Relaxed structures: P4/mbm Nb3B2(100) on P4/mbm Ta3B2(100)

1 cell of Nb3B2(100) on 1 of Ta3B2(100), with [001] along [001]; the film is strained by −0.3% and −0.4% in the plane and +0.3% along its normal. The learned potential PET-MAD placed the film on the substrate, for up to three pairs of terminations. DFT then relaxed up to 6 Å on each side of the interface, with the rest of the substrate held and the rest of the film rigid, and the same atoms of each slab alone.

The interface (16 B, 12 Nb and 12 Ta atoms), relaxed in r2SCAN+rVV10:
40
Lattice="3.2802 0 0 0 6.1691 0 0 0 38.4" pbc="T T F"
B 3.277 2.486 7.367
Ta 1.637 4.103 7.568
Ta 1.638 1.071 8.33
B 3.278 5.458 8.842
Ta 0 3.09 9.54
B 3.279 0.67 10.114
Ta 1.639 5.093 10.598
Ta 1.639 1.975 11.476
B 0 3.758 11.92
Ta 0 0 12.573
B 0 2.415 13.243
Ta 1.64 4.173 13.667
Ta 1.64 1.086 14.562
B 0 5.493 14.988
Ta 0 3.081 15.66
B 0 0.663 16.332
Ta 1.641 5.071 16.755
Ta 1.641 1.985 17.645
B 0.001 3.746 18.07
Ta 0.001 6.162 18.757
B 0.001 2.415 19.395
Nb 1.641 4.179 19.85
Nb 1.641 1.103 20.741
B 0.001 5.511 21.181
Nb 0.001 3.08 21.85
B 0.001 0.645 22.5
Nb 1.641 5.06 22.946
Nb 1.641 1.97 23.838
B 0.001 3.735 24.291
Nb 0.002 0.002 24.952
B 0 2.441 25.607
Nb 1.641 4.191 26.04
Nb 1.641 1.109 26.94
B 0.001 5.538 27.364
Nb 0.002 3.079 28.051
B 0 0.699 28.74
Nb 1.644 5.13 29.122
Nb 1.644 2.036 30.014
B 0.002 3.866 30.27
Nb 3.279 6.039 31.088

The strained slab of P4/mbm Nb3B2(100) alone (8 B and 12 Nb atoms), relaxed in r2SCAN+rVV10:
20
Lattice="3.2802 0 0 0 6.1691 0 0 0 25.6" pbc="T T F"
B 0.003 2.478 7.094
Nb 1.643 4.083 7.311
Nb 1.643 1.052 8.075
B 0.003 5.454 8.591
Nb 0.003 3.077 9.299
B 0.003 0.646 9.835
Nb 1.643 5.088 10.357
Nb 1.643 1.95 11.226
B 0.003 3.733 11.705
Nb 0.004 6.166 12.359
B 0.003 2.435 13.014
Nb 1.643 4.185 13.447
Nb 1.643 1.103 14.347
B 0.003 5.532 14.771
Nb 0.004 3.073 15.459
B 0.003 0.693 16.147
Nb 1.646 5.124 16.529
Nb 1.646 2.03 17.421
B 0.004 3.86 17.678
Nb 0.001 6.034 18.495

The interface (16 B, 12 Nb and 12 Ta atoms), relaxed in r2SCAN+rVV10:
40
Lattice="3.2802 0 0 0 6.1691 0 0 0 38.4" pbc="T T F"
Ta 1.639 0.912 7.468
B 3.279 5.575 7.942
Ta 3.279 3.094 8.257
B 3.278 0.746 9.137
Ta 1.64 5.08 9.534
Ta 1.64 2.004 10.373
B 3.279 3.754 10.807
Ta 0 0.01 11.495
B 0 2.416 12.139
Ta 1.64 4.179 12.573
Ta 1.64 1.094 13.469
B 0 5.497 13.9
Ta 0 3.086 14.562
B 0 0.669 15.233
Ta 1.64 5.08 15.663
Ta 1.64 1.991 16.551
B 0 3.758 16.978
Ta 0 0.001 17.658
B 0 2.421 18.303
Ta 1.64 4.17 18.75
Nb 1.641 1.092 19.643
B 0 5.488 20.072
Nb 0 3.064 20.753
B 0 0.626 21.401
Nb 1.641 5.042 21.848
Nb 1.641 1.958 22.744
B 0.001 3.712 23.197
Nb 0.001 6.143 23.849
B 0.001 2.405 24.5
Nb 1.641 4.162 24.958
Nb 1.641 1.082 25.848
B 0 5.495 26.298
Nb 0 3.071 26.939
B 3.279 0.627 27.606
Nb 1.641 5.055 28.056
Nb 1.64 1.974 28.896
B 0.001 3.797 29.315
Nb 0.002 6.158 30.181
B 3.28 2.504 30.496
Nb 1.641 3.999 30.996

The strained slab of P4/mbm Nb3B2(100) alone (8 B and 12 Nb atoms), relaxed in r2SCAN+rVV10:
20
Lattice="3.2802 0 0 0 6.1691 0 0 0 25.6" pbc="T T F"
Nb 1.642 0.94 7.209
B 0.002 5.63 7.681
Nb 0.002 3.132 8.013
B 0.002 0.751 8.881
Nb 1.642 5.028 9.282
Nb 1.642 1.989 10.134
B 0.002 3.702 10.57
Nb 0.002 6.146 11.252
B 0.002 2.408 11.89
Nb 1.642 4.166 12.356
Nb 1.643 1.085 13.246
B 0.002 5.498 13.697
Nb 0.002 3.075 14.337
B 0.001 0.63 15.004
Nb 1.643 5.058 15.455
Nb 1.642 1.977 16.295
B 0.003 3.8 16.714
Nb 0.003 6.162 17.58
B 0.001 2.507 17.895
Nb 1.642 4.003 18.395

The interface (16 B, 12 Nb and 12 Ta atoms), relaxed in r2SCAN+rVV10:
40
Lattice="3.2802 0 0 0 6.1691 0 0 0 38.4" pbc="T T F"
Ta 3.28 0.153 7.359
B 3.278 2.331 8.202
Ta 1.638 4.154 8.407
Ta 1.639 1.045 9.329
B 3.279 5.463 9.675
Ta 0 3.098 10.396
B 3.279 0.662 11.085
Ta 1.639 5.074 11.488
Ta 1.639 1.992 12.393
B 0 3.754 12.807
Ta 0 0 13.477
B 0 2.415 14.15
Ta 1.64 4.187 14.578
Ta 1.64 1.096 15.472
B 0 5.503 15.893
Ta 0 3.089 16.564
B 0 0.673 17.232
Ta 1.64 5.08 17.666
Ta 1.64 1.986 18.553
B 0 3.747 18.974
Nb 0 0.004 19.666
B 0 2.436 20.302
Nb 1.64 4.192 20.757
Nb 1.64 1.112 21.646
B 0 5.521 22.107
Nb 0 3.09 22.751
B 0 0.657 23.412
Nb 1.641 5.071 23.868
Nb 1.641 1.983 24.743
B 0.001 3.731 25.207
Nb 0.001 6.168 25.864
B 0 2.426 26.483
Nb 1.64 4.207 26.973
Nb 1.64 1.091 27.827
B 0 5.526 28.33
Nb 0 3.093 28.907
B 3.279 0.69 29.576
Nb 1.639 5.111 30.109
Nb 1.64 2.073 30.875
B 3.275 3.676 31.106

The strained slab of P4/mbm Nb3B2(100) alone (8 B and 12 Nb atoms), relaxed in r2SCAN+rVV10:
20
Lattice="3.2802 0 0 0 6.1691 0 0 0 25.6" pbc="T T F"
Nb 0.002 0.153 7.087
B 0.002 2.363 7.903
Nb 1.642 4.158 8.138
Nb 1.642 1.07 9.043
B 0.002 5.496 9.425
Nb 0.001 3.119 10.151
B 0.002 0.652 10.815
Nb 1.642 5.077 11.256
Nb 1.642 1.98 12.13
B 0.002 3.732 12.596
Nb 0.002 0 13.253
B 0.001 2.428 13.872
Nb 1.641 4.208 14.362
Nb 1.641 1.092 15.216
B 0.001 5.528 15.719
Nb 0.001 3.094 16.296
B 0 0.691 16.965
Nb 1.641 5.112 17.498
Nb 1.641 2.075 18.263
B 3.276 3.677 18.494
